Relaxed structures: Cmcm HfSi2(010) on Pnma NiSi(001)

6 cells of HfSi2(010) on 5 of NiSi(001), with [201] along [120]; the film is strained by +4.4% and +2.2% in the plane and −2.3% along its normal. The learned potential PET-MAD placed the film on the substrate, for up to three pairs of terminations. DFT then relaxed up to 6 Å on each side of the interface, with the rest of the substrate held and the rest of the film rigid, and the same atoms of each slab alone.

The interface (24 Hf, 50 Ni and 98 Si atoms), relaxed in r2SCAN+rVV10:
172
Lattice="-6.657 5.109 0 -3.3285 -10.218 0 0 0 40.32" pbc="T T F"
Si -4.159 -9.282 7.013
Si -7.488 -4.173 7.013
Si -4.159 -4.173 7.013
Si -7.488 0.936 7.013
Si -4.159 0.936 7.013
Ni -5.825 -7.796 7.429
Ni -9.154 -2.687 7.429
Ni -5.825 -2.687 7.429
Ni -2.497 -2.687 7.429
Ni -5.825 2.421 7.429
Ni -9.153 -5.196 8.092
Ni -5.824 -5.196 8.092
Ni -2.496 -5.196 8.092
Ni -5.824 -0.087 8.092
Ni -2.496 -0.087 8.092
Si -7.489 -6.755 8.567
Si -4.161 -6.755 8.567
Si -7.489 -1.646 8.567
Si -4.161 -1.646 8.567
Si -0.832 -1.646 8.567
Si -9.153 -3.497 9.584
Si -5.825 -3.497 9.584
Si -2.496 -3.497 9.584
Si -5.825 1.612 9.584
Si -2.496 1.612 9.584
Ni -7.49 -5.085 10.139
Ni -4.161 -5.085 10.139
Ni -7.49 0.024 10.139
Ni -4.161 0.024 10.139
Ni -0.833 0.024 10.139
Ni -4.161 -7.619 10.8
Ni -7.489 -2.51 10.8
Ni -4.161 -2.51 10.8
Ni -0.832 -2.51 10.8
Ni -4.161 2.599 10.8
Si -5.824 -6.025 11.396
Si -2.496 -6.025 11.396
Si -5.824 -0.916 11.396
Si -2.496 -0.916 11.396
Si -5.824 4.193 11.396
Si -4.161 -9.304 12.311
Si -7.489 -4.195 12.311
Si -4.161 -4.195 12.311
Si -7.489 0.914 12.311
Si -4.161 0.914 12.311
Ni -5.825 -7.705 12.9
Ni -9.153 -2.595 12.9
Ni -5.825 -2.595 12.9
Ni -2.496 -2.595 12.9
Ni -5.825 2.513 12.9
Ni -9.153 -5.15 13.582
Ni -5.825 -5.15 13.582
Ni -2.496 -5.15 13.582
Ni -5.825 -0.041 13.582
Ni -2.496 -0.041 13.582
Si -7.489 -6.749 14.171
Si -4.161 -6.749 14.171
Si -7.489 -1.64 14.171
Si -4.161 -1.64 14.171
Si -0.832 -1.64 14.171
Si -9.148 -3.49 15.069
Si -2.51 -3.471 15.093
Si -5.823 -3.439 15.078
Si -5.827 1.635 15.101
Si -2.503 1.634 15.131
Ni -4.202 -5.056 15.62
Ni -7.44 -5.104 15.658
Ni -7.476 0.043 15.722
Ni -0.836 0.038 15.655
Ni -4.164 0.057 15.766
Ni -7.515 -2.537 16.3
Ni -4.11 -7.646 16.388
Ni -0.869 -2.57 16.388
Ni -4.165 -2.35 16.38
Ni -4.18 2.534 16.422
Si -2.516 -6.018 16.9
Si -5.833 4.047 16.882
Si -5.811 -6.137 16.982
Si -5.88 -0.863 17.044
Si -2.446 -0.9 17.003
Si -4.095 -4.054 17.677
Si -7.449 -4.337 17.795
Si -4.027 -9.42 17.864
Si -7.548 0.847 18.034
Si -4.078 1.02 18.208
Ni -9.055 -2.685 18.317
Ni -6.282 -2.532 18.489
Ni -5.888 2.363 18.505
Ni -2.384 -2.643 18.634
Si -4.445 -7.058 18.891
Ni -6.775 -7.053 18.979
Ni -9.113 -5.408 18.991
Si -4.324 -1.644 19.038
Ni -2.88 -5.224 19.105
Ni -5.473 -4.876 19.088
Ni -2.311 -0.125 19.137
Ni -5.878 -0.085 19.432
Si -7.844 -1.4 19.723
Si -0.693 -1.693 19.918
Si -7.354 -5.067 20.185
Si -3.866 -3.655 20.537
Si -2.465 1.648 20.592
Hf -3.155 -9.4 21.334
Hf -8.023 0.877 21.311
Hf -4.934 2.669 21.255
Hf -4.887 -6.119 21.42
Hf -6.298 -2.728 21.364
Hf -3.114 -1.131 21.396
Si -5.564 -0.058 21.917
Si -2.265 -6.878 22.019
Si -0.652 -1.705 22.28
Si -7.266 -5.185 22.416
Si -3.82 0.893 23.221
Si -4.031 -7.823 23.43
Si -2.399 -2.765 23.445
Si -5.419 -4.242 23.467
Si -7.219 -0.909 23.48
Si -5.642 4.197 23.764
Hf -6.43 -6.878 24.331
Hf -3.063 -5.276 24.288
Hf -8.1 -3.421 24.294
Hf -4.768 -1.69 24.28
Hf -1.492 -0.099 24.306
Hf -6.417 1.605 24.257
Si -3.101 -9.438 26.357
Si -2.27 -6.888 26.361
Si -4.766 -6.032 26.357
Si -7.263 -5.185 26.361
Si -1.437 -4.329 26.357
Si -3.934 -3.482 26.361
Si -6.43 -2.625 26.357
Si -0.606 -1.779 26.361
Si -3.101 -0.923 26.357
Si -5.598 -0.076 26.361
Si -2.27 1.627 26.361
Si -4.766 2.483 26.357
Hf -3.934 -7.734 28.432
Hf -5.598 -4.328 28.432
Hf -2.27 -2.625 28.432
Hf -7.263 -0.922 28.432
Hf -3.934 0.781 28.432
Hf -5.598 4.187 28.432
Si -6.43 -6.883 29.143
Si -3.102 -5.179 29.143
Si -8.094 -3.476 29.143
Si -4.766 -1.773 29.143
Si -1.437 -0.07 29.143
Si -6.43 1.632 29.143
Si -3.102 -9.439 30.715
Si -4.766 -6.033 30.715
Si -1.438 -4.33 30.715
Si -6.431 -2.627 30.715
Si -3.102 -0.924 30.715
Si -4.766 2.482 30.715
Hf -2.271 -6.886 31.298
Hf -7.263 -5.183 31.298
Hf -3.935 -3.48 31.298
Hf -0.606 -1.777 31.298
Hf -5.599 -0.074 31.298
Hf -2.271 1.629 31.298
Si -3.933 -7.738 33.404
Si -6.437 -6.882 33.402
Si -3.108 -5.179 33.402
Si -5.598 -4.332 33.404
Si -8.101 -3.476 33.402
Si -2.269 -2.629 33.404
Si -4.772 -1.773 33.402
Si -7.262 -0.926 33.404
Si -1.444 -0.07 33.402
Si -3.933 0.777 33.404
Si -6.437 1.633 33.402
Si -5.598 4.183 33.404

The strained slab of Cmcm HfSi2(010) alone (24 Hf and 48 Si atoms), relaxed in r2SCAN+rVV10:
72
Lattice="-6.657 5.109 0 -3.3285 -10.218 0 0 0 25.6" pbc="T T F"
Hf -3.115 -9.451 6.852
Hf -4.78 -6.045 6.852
Hf -1.451 -4.342 6.852
Hf -6.444 -2.639 6.852
Hf -3.115 -0.936 6.852
Hf -4.78 2.47 6.852
Si -2.283 -6.896 6.972
Si -7.276 -5.193 6.972
Si -3.947 -3.49 6.972
Si -0.619 -1.787 6.972
Si -5.612 -0.084 6.972
Si -2.283 1.619 6.972
Si -3.948 -7.748 8.813
Si -5.612 -4.342 8.813
Si -2.284 -2.639 8.813
Si -7.276 -0.936 8.813
Si -3.948 0.767 8.813
Si -5.612 4.173 8.813
Hf -6.444 -6.897 9.581
Hf -3.116 -5.194 9.581
Hf -8.108 -3.491 9.581
Hf -4.78 -1.788 9.581
Hf -1.451 -0.085 9.581
Hf -6.444 1.618 9.581
Si -3.116 -9.449 11.649
Si -4.78 -6.043 11.649
Si -1.452 -4.34 11.649
Si -6.445 -2.637 11.649
Si -3.116 -0.934 11.649
Si -4.78 2.472 11.649
Si -2.285 -6.899 11.654
Si -7.278 -5.196 11.654
Si -3.949 -3.493 11.654
Si -0.621 -1.79 11.654
Si -5.613 -0.087 11.654
Si -2.285 1.616 11.654
Hf -3.949 -7.745 13.724
Hf -5.613 -4.339 13.724
Hf -2.285 -2.636 13.724
Hf -7.278 -0.933 13.724
Hf -3.949 0.77 13.724
Hf -5.613 4.176 13.724
Si -6.445 -6.894 14.435
Si -3.117 -5.191 14.435
Si -8.109 -3.488 14.435
Si -4.781 -1.785 14.435
Si -1.452 -0.082 14.435
Si -6.445 1.621 14.435
Si -3.117 -9.45 16.007
Si -4.781 -6.045 16.007
Si -1.453 -4.341 16.007
Si -6.446 -2.639 16.007
Si -3.117 -0.935 16.007
Si -4.781 2.47 16.007
Hf -2.286 -6.897 16.591
Hf -7.278 -5.194 16.591
Hf -3.95 -3.491 16.591
Hf -0.621 -1.788 16.591
Hf -5.614 -0.086 16.591
Hf -2.286 1.618 16.591
Si -3.948 -7.75 18.696
Si -6.452 -6.894 18.695
Si -3.123 -5.191 18.695
Si -5.613 -4.344 18.696
Si -8.116 -3.488 18.695
Si -2.284 -2.641 18.696
Si -4.788 -1.785 18.695
Si -7.277 -0.938 18.696
Si -1.459 -0.082 18.695
Si -3.948 0.765 18.696
Si -6.452 1.621 18.695
Si -5.612 4.171 18.696

The interface (24 Hf, 50 Ni and 98 Si atoms), relaxed in r2SCAN+rVV10:
172
Lattice="-6.657 5.109 0 -3.3285 -10.218 0 0 0 40.32" pbc="T T F"
Si -4.159 -9.282 6.843
Si -7.488 -4.173 6.843
Si -4.159 -4.173 6.843
Si -7.488 0.936 6.843
Si -4.159 0.936 6.843
Ni -5.825 -7.796 7.26
Ni -9.154 -2.687 7.26
Ni -5.825 -2.687 7.26
Ni -2.497 -2.687 7.26
Ni -5.825 2.421 7.26
Ni -9.153 -5.196 7.923
Ni -5.824 -5.196 7.923
Ni -2.496 -5.196 7.923
Ni -5.824 -0.087 7.923
Ni -2.496 -0.087 7.923
Si -7.489 -6.755 8.398
Si -4.161 -6.755 8.398
Si -7.489 -1.646 8.398
Si -4.161 -1.646 8.398
Si -0.832 -1.646 8.398
Si -9.153 -3.497 9.415
Si -5.825 -3.497 9.415
Si -2.496 -3.497 9.415
Si -5.825 1.612 9.415
Si -2.496 1.612 9.415
Ni -7.49 -5.085 9.97
Ni -4.161 -5.085 9.97
Ni -7.49 0.024 9.97
Ni -4.161 0.024 9.97
Ni -0.833 0.024 9.97
Ni -4.161 -7.619 10.631
Ni -7.489 -2.51 10.631
Ni -4.161 -2.51 10.631
Ni -0.832 -2.51 10.631
Ni -4.161 2.599 10.631
Si -5.824 -6.025 11.227
Si -2.496 -6.025 11.227
Si -5.824 -0.916 11.227
Si -2.496 -0.916 11.227
Si -5.824 4.193 11.227
Si -4.161 -9.304 12.142
Si -7.489 -4.195 12.142
Si -4.161 -4.195 12.142
Si -7.489 0.914 12.142
Si -4.161 0.914 12.142
Ni -5.825 -7.705 12.73
Ni -9.153 -2.595 12.73
Ni -5.825 -2.595 12.73
Ni -2.496 -2.595 12.73
Ni -5.825 2.513 12.73
Ni -9.153 -5.15 13.413
Ni -5.825 -5.15 13.413
Ni -2.496 -5.15 13.413
Ni -5.825 -0.041 13.413
Ni -2.496 -0.041 13.413
Si -7.489 -6.749 14.002
Si -4.161 -6.749 14.002
Si -7.489 -1.64 14.002
Si -4.161 -1.64 14.002
Si -0.832 -1.64 14.002
Si -9.192 -3.462 14.921
Si -5.836 -3.452 14.9
Si -5.786 1.616 14.902
Si -2.487 1.652 14.925
Si -2.497 -3.479 14.951
Ni -7.518 -5.058 15.468
Ni -4.23 -5.069 15.521
Ni -7.436 0.043 15.496
Ni -4.062 -0.001 15.552
Ni -0.848 0.046 15.585
Ni -7.511 -2.47 16.134
Ni -4.18 -2.547 16.227
Ni -7.428 2.571 16.164
Ni -4.184 2.565 16.186
Ni -4.167 -7.627 16.253
Si -2.504 -6.027 16.677
Si -5.903 -6.046 16.771
Si -5.779 -0.934 16.791
Si -5.826 4.211 16.829
Si -2.422 -1 16.87
Si -7.546 -4.156 17.552
Si -7.389 0.787 17.683
Si -4.039 0.867 17.705
Si -4.422 -4.211 17.777
Si -4.139 -9.229 17.917
Ni -5.84 2.384 18.187
Ni -5.893 -7.71 18.255
Ni -6.084 -2.584 18.316
Ni -2.098 -2.623 18.38
Ni -8.973 -2.46 18.424
Ni -2.607 -5.06 18.728
Ni -6.21 -5.091 19.12
Ni -8.951 -4.937 19.066
Si -4.094 -2.02 19.067
Ni -5.539 -0.087 19.064
Si -4.259 -6.48 19.159
Ni -2.546 -0.183 19.169
Si -0.499 -1.423 19.417
Si -7.549 -6.91 19.568
Si -7.522 -1.018 19.585
Si -7.39 -3.25 20.326
Si -5.877 1.928 20.566
Si -0.698 0.536 20.773
Si -2.254 -4.467 20.896
Si -5.601 -6.289 21.14
Si -4.108 -1.037 21.139
Hf -3.052 -7.157 21.571
Hf -4.849 -3.696 21.595
Hf -8.168 -5.431 21.743
Hf -1.578 -1.993 21.732
Hf -3.201 1.438 21.67
Hf -6.517 -0.286 21.872
Si -4.82 -7.961 23.722
Si -3.994 -5.397 23.703
Si -6.49 -4.528 23.729
Si -9.001 -3.718 23.725
Si -7.343 -7.131 23.758
Si -3.211 -2.873 23.773
Si -5.676 -2.066 23.755
Si -8.216 -1.185 23.767
Si -2.344 -0.263 23.76
Si -4.816 0.61 23.794
Si -7.333 1.434 23.79
Si -6.536 3.944 23.759
Hf -4.014 -9.664 25.843
Hf -5.678 -6.258 25.843
Hf -2.349 -4.555 25.843
Hf -7.342 -2.852 25.843
Hf -4.014 -1.149 25.843
Hf -5.678 2.257 25.843
Si -3.181 -7.109 26.554
Si -8.174 -5.406 26.554
Si -4.845 -3.703 26.554
Si -1.517 -2 26.554
Si -6.51 -0.297 26.554
Si -3.181 1.406 26.554
Si -4.844 -7.963 28.087
Si -6.508 -4.557 28.087
Si -3.18 -2.854 28.087
Si -8.172 -1.152 28.087
Si -4.844 0.551 28.087
Si -6.508 3.958 28.087
Hf -7.34 -7.111 28.801
Hf -4.012 -5.408 28.801
Hf -9.005 -3.705 28.801
Hf -5.676 -2.002 28.801
Hf -2.348 -0.299 28.801
Hf -7.34 1.404 28.801
Si -4.013 -9.66 30.896
Si -3.184 -7.111 30.89
Si -5.677 -6.254 30.896
Si -8.176 -5.408 30.89
Si -2.349 -4.551 30.896
Si -4.848 -3.705 30.89
Si -7.341 -2.848 30.896
Si -1.519 -2.002 30.89
Si -4.013 -1.145 30.896
Si -6.512 -0.299 30.89
Si -3.184 1.404 30.89
Si -5.677 2.261 30.896
Hf -4.847 -7.961 32.938
Hf -6.512 -4.555 32.938
Hf -3.183 -2.852 32.938
Hf -8.176 -1.149 32.938
Hf -4.847 0.554 32.938
Hf -6.512 3.96 32.938
Si -7.344 -7.11 33.566
Si -4.015 -5.407 33.566
Si -9.008 -3.704 33.566
Si -5.679 -2.001 33.566
Si -2.351 -0.298 33.566
Si -7.344 1.405 33.566

The strained slab of Cmcm HfSi2(010) alone (24 Hf and 48 Si atoms), relaxed in r2SCAN+rVV10:
72
Lattice="-6.657 5.109 0 -3.3285 -10.218 0 0 0 25.6" pbc="T T F"
Si -4.013 -9.677 6.69
Si -5.677 -6.271 6.691
Si -2.349 -4.568 6.69
Si -7.341 -2.865 6.69
Si -4.013 -1.162 6.691
Si -5.677 2.244 6.691
Hf -3.18 -7.123 7.178
Hf -8.173 -5.42 7.178
Hf -4.845 -3.717 7.178
Hf -1.516 -2.014 7.178
Hf -6.509 -0.311 7.178
Hf -3.18 1.392 7.178
Si -4.845 -7.974 9.237
Si -7.341 -7.122 9.232
Si -4.012 -5.419 9.232
Si -6.509 -4.568 9.237
Si -9.005 -3.716 9.232
Si -3.18 -2.865 9.237
Si -5.676 -2.013 9.232
Si -8.173 -1.162 9.238
Si -2.348 -0.31 9.232
Si -4.845 0.541 9.237
Si -7.341 1.393 9.232
Si -6.509 3.947 9.237
Hf -4.012 -9.677 11.322
Hf -5.676 -6.271 11.322
Hf -2.348 -4.568 11.322
Hf -7.341 -2.865 11.322
Hf -4.012 -1.162 11.322
Hf -5.676 2.244 11.322
Si -3.179 -7.123 12.033
Si -8.172 -5.42 12.033
Si -4.844 -3.717 12.033
Si -1.515 -2.014 12.033
Si -6.508 -0.311 12.033
Si -3.179 1.392 12.033
Si -4.842 -7.977 13.567
Si -6.507 -4.571 13.567
Si -3.178 -2.868 13.567
Si -8.171 -1.165 13.567
Si -4.842 0.538 13.567
Si -6.507 3.944 13.567
Hf -7.339 -7.125 14.28
Hf -4.01 -5.422 14.28
Hf -9.003 -3.719 14.28
Hf -5.675 -2.016 14.28
Hf -2.346 -0.313 14.28
Hf -7.339 1.39 14.28
Si -4.012 -9.674 16.375
Si -3.182 -7.125 16.369
Si -5.676 -6.268 16.375
Si -8.175 -5.422 16.369
Si -2.347 -4.565 16.375
Si -4.846 -3.719 16.369
Si -7.34 -2.862 16.375
Si -1.518 -2.016 16.369
Si -4.011 -1.159 16.375
Si -6.511 -0.313 16.369
Si -3.182 1.39 16.369
Si -5.676 2.247 16.375
Hf -4.846 -7.975 18.417
Hf -6.51 -4.569 18.417
Hf -3.181 -2.866 18.417
Hf -8.174 -1.163 18.417
Hf -4.846 0.54 18.417
Hf -6.51 3.946 18.417
Si -7.342 -7.123 19.045
Si -4.014 -5.42 19.045
Si -9.006 -3.717 19.045
Si -5.678 -2.014 19.045
Si -2.349 -0.311 19.045
Si -7.342 1.392 19.045

The interface (24 Hf, 50 Ni and 98 Si atoms), relaxed in r2SCAN+rVV10:
172
Lattice="-6.657 5.109 0 -3.3285 -10.218 0 0 0 40.32" pbc="T T F"
Si -4.159 -9.282 7.078
Si -7.488 -4.173 7.078
Si -4.159 -4.173 7.078
Si -7.488 0.936 7.078
Si -4.159 0.936 7.078
Ni -5.825 -7.796 7.495
Ni -9.154 -2.687 7.495
Ni -5.825 -2.687 7.495
Ni -2.497 -2.687 7.495
Ni -5.825 2.421 7.495
Ni -9.153 -5.196 8.157
Ni -5.824 -5.196 8.157
Ni -2.496 -5.196 8.157
Ni -5.824 -0.087 8.157
Ni -2.496 -0.087 8.157
Si -7.489 -6.755 8.632
Si -4.161 -6.755 8.632
Si -7.489 -1.646 8.632
Si -4.161 -1.646 8.632
Si -0.832 -1.646 8.632
Si -9.153 -3.497 9.65
Si -5.825 -3.497 9.65
Si -2.496 -3.497 9.65
Si -5.825 1.612 9.65
Si -2.496 1.612 9.65
Ni -7.49 -5.085 10.205
Ni -4.161 -5.085 10.205
Ni -7.49 0.024 10.205
Ni -4.161 0.024 10.205
Ni -0.833 0.024 10.205
Ni -4.161 -7.619 10.865
Ni -7.489 -2.51 10.865
Ni -4.161 -2.51 10.865
Ni -0.832 -2.51 10.865
Ni -4.161 2.599 10.865
Si -5.824 -6.025 11.462
Si -2.496 -6.025 11.462
Si -5.824 -0.916 11.462
Si -2.496 -0.916 11.462
Si -5.824 4.193 11.462
Si -4.161 -9.304 12.377
Si -7.489 -4.195 12.377
Si -4.161 -4.195 12.377
Si -7.489 0.914 12.377
Si -4.161 0.914 12.377
Ni -5.825 -7.705 12.965
Ni -9.153 -2.595 12.965
Ni -5.825 -2.595 12.965
Ni -2.496 -2.595 12.965
Ni -5.825 2.513 12.965
Ni -9.153 -5.15 13.648
Ni -5.825 -5.15 13.648
Ni -2.496 -5.15 13.648
Ni -5.825 -0.041 13.648
Ni -2.496 -0.041 13.648
Si -7.489 -6.749 14.236
Si -4.161 -6.749 14.236
Si -7.489 -1.64 14.236
Si -4.161 -1.64 14.236
Si -0.832 -1.64 14.236
Si -2.487 -3.496 15.142
Si -5.821 1.634 15.144
Si -9.181 -3.478 15.163
Si -5.799 -3.466 15.175
Si -2.496 1.658 15.157
Ni -4.129 0.056 15.722
Ni -7.457 -5.069 15.772
Ni -7.485 0.02 15.761
Ni -0.854 0.047 15.807
Ni -4.197 -5.11 15.854
Ni -4.082 -2.589 16.404
Ni -7.519 -2.505 16.358
Ni -7.485 2.556 16.356
Ni -4.177 2.616 16.42
Ni -4.191 -7.639 16.475
Si -5.763 -0.98 16.92
Si -2.508 -0.964 17.027
Si -5.822 4.258 17.031
Si -5.867 -6.053 17.127
Si -2.499 -6.044 17.075
Si -7.58 -4.059 17.937
Si -4.22 1.002 17.926
Si -7.365 0.733 17.971
Si -4.206 -9.346 18.075
Si -4.106 -4.218 18.138
Ni -5.808 -2.697 18.293
Ni -6.044 2.51 18.366
Ni -2.193 -2.686 18.45
Ni -2.659 -7.666 18.626
Ni -5.783 -7.75 18.709
Ni -5.585 -0.239 19.158
Ni -2.784 -0.137 19.248
Ni -6.177 -5.189 19.334
Ni -2.321 -5.246 19.354
Ni -9.025 -4.943 19.399
Si -4.072 -2.03 19.544
Si -7.296 -1.674 19.64
Si -0.796 -1.276 19.59
Si -4.415 3.313 19.614
Si -4.269 -6.402 19.723
Si -2.49 1.625 21.044
Si -3.309 -9.018 21.321
Si -7.621 -4.945 21.433
Si -1.85 -4.05 21.421
Si -2.608 -6.471 21.497
Si -5.841 0.14 21.451
Si -5.216 -5.41 21.624
Si -4.206 -3.113 21.642
Si -3.339 -0.588 21.572
Si -6.686 -2.559 21.693
Si -4.854 2.406 21.686
Si -1.055 -1.703 21.785
Hf -6.72 -6.575 23.602
Hf -3.421 -4.857 23.646
Hf -8.445 -3.242 23.575
Hf -5.059 -1.458 23.631
Hf -1.666 0.221 23.594
Hf -6.709 1.791 23.588
Si -4.24 -7.441 24.247
Si -5.918 -4.023 24.337
Si -2.548 -2.344 24.293
Si -7.58 -0.681 24.286
Si -4.184 1.055 24.289
Si -5.885 4.418 24.267
Si -2.577 -6.613 25.868
Si -7.571 -4.913 25.865
Si -4.228 -3.188 25.882
Si -0.896 -1.505 25.853
Si -5.891 0.199 25.877
Si -2.558 1.913 25.866
Hf -3.399 -9.163 26.545
Hf -5.063 -5.757 26.545
Hf -1.734 -4.054 26.545
Hf -6.727 -2.351 26.545
Hf -3.399 -0.648 26.545
Hf -5.063 2.758 26.545
Si -4.233 -7.463 28.618
Si -6.728 -6.607 28.614
Si -3.4 -4.904 28.614
Si -5.897 -4.057 28.618
Si -8.393 -3.201 28.614
Si -2.568 -2.354 28.618
Si -5.064 -1.498 28.614
Si -7.561 -0.651 28.618
Si -1.736 0.205 28.614
Si -4.233 1.052 28.618
Si -6.728 1.908 28.614
Si -5.897 4.458 28.618
Hf -2.568 -6.609 30.663
Hf -7.56 -4.906 30.663
Hf -4.232 -3.203 30.663
Hf -0.903 -1.5 30.663
Hf -5.896 0.203 30.663
Hf -2.568 1.906 30.663
Si -3.4 -9.163 31.423
Si -5.064 -5.757 31.423
Si -1.736 -4.054 31.423
Si -6.729 -2.351 31.423
Si -3.4 -0.648 31.423
Si -5.064 2.758 31.423
Si -6.728 -6.607 33.207
Si -3.4 -4.904 33.207
Si -8.393 -3.201 33.207
Si -5.064 -1.498 33.207
Si -1.736 0.205 33.207
Si -6.728 1.908 33.207
Hf -4.233 -7.46 33.363
Hf -5.897 -4.054 33.363
Hf -2.569 -2.351 33.363
Hf -7.562 -0.648 33.363
Hf -4.233 1.055 33.363
Hf -5.897 4.461 33.363

The strained slab of Cmcm HfSi2(010) alone (24 Hf and 48 Si atoms), relaxed in r2SCAN+rVV10:
72
Lattice="-6.657 5.109 0 -3.3285 -10.218 0 0 0 25.6" pbc="T T F"
Si -4.779 -5.686 6.816
Si -7.719 -4.682 6.808
Si -4.047 -3.442 6.811
Si -6.99 -2.432 6.809
Si -3.115 -0.577 6.816
Si -6.053 0.428 6.808
Si -2.381 1.668 6.812
Si -5.325 2.676 6.81
Si -3.39 -9.178 6.99
Si -2.553 -6.606 6.95
Si -1.725 -4.069 6.99
Si -0.889 -1.497 6.95
Hf -6.715 -6.615 8.677
Hf -5.051 -1.506 8.677
Hf -3.348 -4.924 9.091
Hf -8.417 -3.199 9.085
Hf -1.684 0.185 9.091
Hf -6.753 1.91 9.086
Si -5.882 -4.061 9.538
Si -4.218 1.048 9.538
Si -4.247 -7.447 9.584
Si -2.583 -2.338 9.584
Si -7.518 -0.676 9.579
Si -5.854 4.433 9.579
Si -2.552 -6.616 11.213
Si -7.531 -4.936 11.178
Si -4.232 -3.187 11.181
Si -0.888 -1.507 11.213
Si -5.867 0.173 11.178
Si -2.568 1.922 11.181
Hf -3.385 -9.17 11.879
Hf -5.049 -5.764 11.879
Hf -1.72 -4.061 11.879
Hf -6.713 -2.358 11.879
Hf -3.385 -0.655 11.879
Hf -5.049 2.751 11.879
Si -6.714 -6.614 13.948
Si -3.386 -4.911 13.948
Si -8.379 -3.208 13.948
Si -5.05 -1.505 13.948
Si -1.722 0.198 13.948
Si -6.714 1.901 13.948
Si -4.219 -7.47 13.953
Si -5.883 -4.064 13.953
Si -2.554 -2.361 13.953
Si -7.547 -0.658 13.953
Si -4.219 1.045 13.953
Si -5.883 4.451 13.953
Hf -2.554 -6.616 15.998
Hf -7.546 -4.913 15.998
Hf -4.218 -3.21 15.998
Hf -0.889 -1.507 15.998
Hf -5.882 0.196 15.998
Hf -2.554 1.899 15.998
Si -3.386 -9.17 16.758
Si -5.05 -5.764 16.758
Si -1.722 -4.061 16.758
Si -6.715 -2.358 16.758
Si -3.386 -0.655 16.758
Si -5.05 2.751 16.758
Si -6.714 -6.614 18.541
Si -3.386 -4.911 18.541
Si -8.379 -3.208 18.541
Si -5.05 -1.505 18.541
Si -1.722 0.198 18.541
Si -6.714 1.901 18.541
Hf -4.219 -7.467 18.697
Hf -5.883 -4.061 18.697
Hf -2.555 -2.358 18.697
Hf -7.548 -0.655 18.697
Hf -4.219 1.048 18.697
Hf -5.883 4.454 18.697
